Relaxed surfaces of Sr2Ba2O7 (P4/mmm)

Miller indices refer to the conventional cell with roughly a = 3.7 Å, c = 12.7 Å. A slab's termination, or an adsorbate's site, needn't be the most stable one. Unless it was free, the lattice is the bulk crystal's, which may come from another functional.

A (110) slab (12 Ba, 42 O and 12 Sr atoms), relaxed in r2SCAN+rVV10 with the first 22 atoms held:
66
Lattice="5.2249 0 0 0 12.8426 0 0 0 28.8623" pbc="T T F"
Sr 0 0 13.125
O 2.612 0 13.125
O 0 2.385 13.125
Ba 2.612 3.035 13.125
O 0 3.851 13.125
O 2.612 5.678 13.125
Sr 0 6.421 13.125
O 2.612 7.164 13.125
O 0 8.991 13.125
Ba 2.612 9.808 13.125
O 0 10.457 13.125
O 0 0 15.737
Sr 2.612 0 15.737
O 2.612 2.385 15.737
Ba 0 3.035 15.737
O 2.612 3.851 15.737
O 0 5.678 15.737
Sr 2.612 6.421 15.737
O 0 7.164 15.737
O 2.612 8.991 15.737
Ba 0 9.808 15.737
O 2.612 10.457 15.737
O 0 2.389 7.827
Ba 2.612 2.997 7.813
Ba 2.612 9.845 7.813
O 0 10.454 7.827
O 0 3.862 7.86
O 0 8.981 7.86
Sr 0 0 8.109
O 2.612 0 8.082
O 2.612 5.675 8.154
Sr 0 6.421 8.166
O 2.612 7.168 8.154
O 0 0 10.529
O 2.612 2.371 10.456
Ba 0 3.045 10.47
O 2.612 3.836 10.45
O 2.612 9.007 10.45
Ba 0 9.797 10.47
O 2.612 10.472 10.456
Sr 2.612 0 10.565
O 0 5.679 10.603
Sr 2.612 6.421 10.581
O 0 7.164 10.603
Sr 0 0 18.298
O 2.612 0 18.333
O 2.612 5.679 18.26
Sr 0 6.421 18.282
O 2.612 7.164 18.26
O 0 2.371 18.406
Ba 2.612 3.045 18.393
O 0 3.836 18.412
O 0 9.007 18.412
Ba 2.612 9.797 18.393
O 0 10.472 18.406
O 0 5.675 20.708
Sr 2.612 6.421 20.696
O 0 7.168 20.708
O 0 0 20.78
Sr 2.612 0 20.754
O 2.612 2.389 21.035
Ba 0 2.997 21.049
O 2.612 3.862 21.002
O 2.612 8.981 21.002
Ba 0 9.845 21.049
O 2.612 10.454 21.035
